Relaxed structures from a DFT study of a single Mo adatom at a close-packed step, with Ag in every second site of its edge, of Mo(110)

They can include metastable forms and reference structures, such as a clean host or a free molecule. Learned potentials proposed many of the starting structures, and made any amorphous part.

A clean slab (Ag2Mo78), relaxed in r2SCAN+rVV10 with the first 40 atoms held:
80
Lattice="10.8887 0 0 0 11.7612 0 0 0 24.7" pbc="T T F"
Mo 0.907 3.36 2
Mo 3.63 3.36 2
Mo 6.352 3.36 2
Mo 9.074 3.36 2
Mo 1.815 0.84 2.485
Mo 4.537 0.84 2.485
Mo 7.259 0.84 2.485
Mo 9.981 0.84 2.485
Mo 0 10.081 2.97
Mo 2.722 10.081 2.97
Mo 5.444 10.081 2.97
Mo 8.166 10.081 2.97
Mo 0.907 7.561 3.455
Mo 3.63 7.561 3.455
Mo 6.352 7.561 3.455
Mo 9.074 7.561 3.455
Mo 1.815 5.04 3.94
Mo 4.537 5.04 3.94
Mo 7.259 5.04 3.94
Mo 9.981 5.04 3.94
Mo 0 2.52 4.425
Mo 2.722 2.52 4.425
Mo 5.444 2.52 4.425
Mo 8.166 2.52 4.425
Mo 0.907 0 4.91
Mo 3.63 0 4.91
Mo 6.352 0 4.91
Mo 9.074 0 4.91
Mo 1.815 9.241 5.395
Mo 4.537 9.241 5.395
Mo 7.259 9.241 5.395
Mo 9.981 9.241 5.395
Mo 0 6.721 5.88
Mo 2.722 6.721 5.88
Mo 5.444 6.721 5.88
Mo 8.166 6.721 5.88
Mo 0.907 4.2 6.365
Mo 3.63 4.2 6.365
Mo 6.352 4.2 6.365
Mo 9.074 4.2 6.365
Mo 1.798 1.651 6.867
Mo 4.519 1.658 6.868
Mo 7.242 1.651 6.867
Mo 9.964 1.658 6.868
Mo 2.69 10.907 7.366
Mo 5.415 10.907 7.364
Mo 8.134 10.907 7.366
Mo 10.859 10.907 7.364
Mo 0.889 8.39 7.833
Mo 3.607 8.392 7.835
Mo 6.334 8.39 7.833
Mo 9.051 8.392 7.835
Mo 1.794 5.876 8.315
Mo 4.517 5.877 8.313
Mo 7.239 5.876 8.315
Mo 9.961 5.877 8.313
Mo 2.753 3.345 8.771
Mo 8.198 3.345 8.771
Mo 5.442 3.35 8.786
Mo 10.886 3.35 8.786
Mo 3.599 0.805 9.314
Mo 9.043 0.805 9.314
Mo 0.895 0.851 9.308
Mo 6.34 0.851 9.308
Mo 1.839 10.079 9.698
Mo 4.553 10.066 9.697
Mo 7.283 10.079 9.698
Mo 9.997 10.066 9.697
Mo 2.718 7.535 10.172
Mo 8.162 7.535 10.172
Mo 5.442 7.552 10.156
Mo 10.886 7.552 10.156
Mo 0.909 4.99 10.599
Mo 6.353 4.99 10.599
Mo 3.615 5.065 10.594
Mo 9.059 5.065 10.594
Mo 2.036 2.573 10.941
Mo 7.48 2.573 10.941
Ag 4.779 2.458 11.381
Ag 10.223 2.458 11.381

A clean slab (Ag2Mo78), relaxed in PBEsol with the first 40 atoms held:
80
Lattice="10.8412 0 0 0 11.7099 0 0 0 24.5923" pbc="T T F"
Mo 0.903 3.346 1.991
Mo 3.614 3.346 1.991
Mo 6.324 3.346 1.991
Mo 9.034 3.346 1.991
Mo 1.807 0.836 2.474
Mo 4.517 0.836 2.474
Mo 7.228 0.836 2.474
Mo 9.938 0.836 2.474
Mo 0 10.037 2.957
Mo 2.71 10.037 2.957
Mo 5.421 10.037 2.957
Mo 8.131 10.037 2.957
Mo 0.903 7.528 3.44
Mo 3.614 7.528 3.44
Mo 6.324 7.528 3.44
Mo 9.034 7.528 3.44
Mo 1.807 5.018 3.923
Mo 4.517 5.018 3.923
Mo 7.228 5.018 3.923
Mo 9.938 5.018 3.923
Mo 0 2.509 4.406
Mo 2.71 2.509 4.406
Mo 5.421 2.509 4.406
Mo 8.131 2.509 4.406
Mo 0.903 0 4.889
Mo 3.614 0 4.889
Mo 6.324 0 4.889
Mo 9.034 0 4.889
Mo 1.807 9.201 5.372
Mo 4.517 9.201 5.372
Mo 7.228 9.201 5.372
Mo 9.938 9.201 5.372
Mo 0 6.691 5.855
Mo 2.71 6.691 5.855
Mo 5.421 6.691 5.855
Mo 8.131 6.691 5.855
Mo 0.903 4.182 6.337
Mo 3.614 4.182 6.337
Mo 6.324 4.182 6.337
Mo 9.034 4.182 6.337
Mo 1.789 1.644 6.835
Mo 7.209 1.644 6.835
Mo 4.5 1.652 6.837
Mo 9.92 1.652 6.837
Mo 2.68 10.861 7.33
Mo 5.393 10.863 7.33
Mo 8.101 10.861 7.33
Mo 10.814 10.863 7.33
Mo 0.887 8.357 7.796
Mo 3.593 8.358 7.799
Mo 6.308 8.357 7.796
Mo 9.014 8.358 7.799
Mo 1.787 5.851 8.276
Mo 4.499 5.852 8.273
Mo 7.208 5.851 8.276
Mo 9.919 5.852 8.273
Mo 2.737 3.33 8.722
Mo 5.415 3.331 8.746
Mo 8.158 3.33 8.722
Mo 10.835 3.331 8.746
Mo 0.893 0.845 9.268
Mo 3.582 0.799 9.268
Mo 6.313 0.845 9.268
Mo 9.002 0.799 9.268
Mo 4.533 10.019 9.648
Mo 9.953 10.019 9.648
Mo 1.827 10.029 9.651
Mo 7.248 10.029 9.651
Mo 2.706 7.504 10.121
Mo 5.417 7.515 10.109
Mo 8.127 7.504 10.121
Mo 10.838 7.515 10.109
Mo 0.907 4.968 10.55
Mo 3.602 5.039 10.543
Mo 6.328 4.968 10.55
Mo 9.023 5.039 10.543
Mo 2.031 2.571 10.888
Mo 7.452 2.571 10.888
Ag 4.761 2.451 11.322
Ag 10.182 2.451 11.322

A clean slab (Ag2Mo78), relaxed in RPBE with the first 40 atoms held:
80
Lattice="10.9981 0 0 0 11.8794 0 0 0 24.9482" pbc="T T F"
Mo 0.916 3.394 2.02
Mo 3.666 3.394 2.02
Mo 6.415 3.394 2.02
Mo 9.165 3.394 2.02
Mo 1.833 0.849 2.51
Mo 4.583 0.849 2.51
Mo 7.332 0.849 2.51
Mo 10.082 0.849 2.51
Mo 0 10.182 3
Mo 2.75 10.182 3
Mo 5.499 10.182 3
Mo 8.249 10.182 3
Mo 0.916 7.637 3.49
Mo 3.666 7.637 3.49
Mo 6.415 7.637 3.49
Mo 9.165 7.637 3.49
Mo 1.833 5.091 3.98
Mo 4.583 5.091 3.98
Mo 7.332 5.091 3.98
Mo 10.082 5.091 3.98
Mo 0 2.546 4.47
Mo 2.75 2.546 4.47
Mo 5.499 2.546 4.47
Mo 8.249 2.546 4.47
Mo 0.916 0 4.959
Mo 3.666 0 4.959
Mo 6.415 0 4.959
Mo 9.165 0 4.959
Mo 1.833 9.334 5.449
Mo 4.583 9.334 5.449
Mo 7.332 9.334 5.449
Mo 10.082 9.334 5.449
Mo 0 6.788 5.939
Mo 2.75 6.788 5.939
Mo 5.499 6.788 5.939
Mo 8.249 6.788 5.939
Mo 0.916 4.243 6.429
Mo 3.666 4.243 6.429
Mo 6.415 4.243 6.429
Mo 9.165 4.243 6.429
Mo 1.812 1.668 6.934
Mo 4.563 1.677 6.937
Mo 7.311 1.668 6.934
Mo 10.062 1.677 6.937
Mo 2.717 11.018 7.44
Mo 5.468 11.018 7.436
Mo 8.216 11.018 7.44
Mo 10.967 11.018 7.436
Mo 0.9 8.477 7.913
Mo 3.645 8.478 7.915
Mo 6.399 8.477 7.913
Mo 9.144 8.478 7.915
Mo 1.814 5.936 8.4
Mo 4.564 5.936 8.397
Mo 7.313 5.936 8.4
Mo 10.063 5.936 8.397
Mo 2.78 3.381 8.853
Mo 5.493 3.382 8.885
Mo 8.279 3.381 8.853
Mo 10.992 3.382 8.885
Mo 3.639 0.818 9.399
Mo 9.139 0.818 9.399
Mo 0.911 0.863 9.396
Mo 6.41 0.863 9.396
Mo 1.856 10.181 9.786
Mo 4.599 10.169 9.783
Mo 7.355 10.181 9.786
Mo 10.098 10.169 9.783
Mo 0.001 7.628 10.252
Mo 2.752 7.61 10.265
Mo 5.5 7.628 10.252
Mo 8.251 7.61 10.265
Mo 0.924 5.045 10.697
Mo 6.423 5.045 10.697
Mo 3.662 5.114 10.696
Mo 9.161 5.114 10.696
Mo 2.079 2.602 11.037
Mo 7.578 2.602 11.037
Ag 4.847 2.454 11.577
Ag 10.346 2.454 11.577
